Relaxed surfaces of LaPd2Al3 (P6/mmm)

Miller indices refer to the conventional cell with roughly a = 5.5 Å, c = 4.2 Å. A slab's termination, or an adsorbate's site, needn't be the most stable one. Unless it was free, the lattice is the bulk crystal's, which may come from another functional.

A (10-10) slab (6 Al, 2 La and 4 Pd atoms), relaxed in RPBE with the first 6 atoms held:
12
Lattice="4.3036 0 0 0 5.5716 0 0 0 23.682" pbc="T T F"
Pd 0 0 6.921
Al 2.152 1.398 7.349
Al 2.152 4.173 7.349
Pd 0 2.786 7.967
La 0 0 9.787
Al 2.152 2.786 9.787
Pd 0 2.786 11.346
Al 2.152 1.413 12.203
Al 2.152 4.158 12.203
Pd 0 0 12.935
Al 2.152 0 14.54
La 0 2.786 14.466

A (10-10) slab with C added as an adsorbate (12 Al, 1 C, 4 La and 8 Pd atoms), relaxed in RPBE with the first 12 atoms held:
25
Lattice="4.3036 5.5716 0 -4.3036 5.5716 0 0 0 23.682" pbc="T T F"
Pd 0 0 6.921
Pd 0 5.572 6.921
Al -2.152 4.173 7.349
Al 2.152 4.173 7.349
Al -2.152 6.97 7.349
Al 2.152 6.97 7.349
Pd 0 2.786 7.967
Pd 0 8.357 7.967
La 0 0 9.787
Al -2.152 2.786 9.787
Al 2.152 2.786 9.787
La 0 5.572 9.787
Pd -0.04 2.828 11.379
Pd 0.04 8.4 11.379
Al 2.152 6.947 12.136
Al 2.152 4.119 12.191
Al -2.152 6.968 12.165
Al -2.152 4.13 12.365
Pd -0.042 0.093 12.941
Pd 0.042 5.665 12.941
C -2.152 3.614 14.391
Al 2.152 5.489 14.532
La 0.052 2.825 14.593
La -0.052 8.397 14.593
Al -2.152 5.6 14.65

A (10-10) slab with C added as an adsorbate (12 Al, 1 C, 4 La and 8 Pd atoms), relaxed in RPBE with the first 12 atoms held:
25
Lattice="4.3036 5.5716 0 -4.3036 5.5716 0 0 0 23.682" pbc="T T F"
Pd 0 0 6.921
Pd 0 5.572 6.921
Al -2.152 4.173 7.349
Al 2.152 4.173 7.349
Al -2.152 6.97 7.349
Al 2.152 6.97 7.349
Pd 0 2.786 7.967
Pd 0 8.357 7.967
La 0 0 9.787
Al -2.152 2.786 9.787
Al 2.152 2.786 9.787
La 0 5.572 9.787
Pd 0 2.795 11.434
Pd 0 8.348 11.434
Al -2.115 4.169 12.246
Al 2.115 4.169 12.246
Al -2.115 6.974 12.246
Al 2.115 6.974 12.246
Pd 0 0 12.731
Pd 0 5.572 13.212
La 0 2.61 14.585
La 0 8.534 14.585
Al -2.324 5.572 14.671
Al 2.324 5.572 14.671
C 0 0 15.032
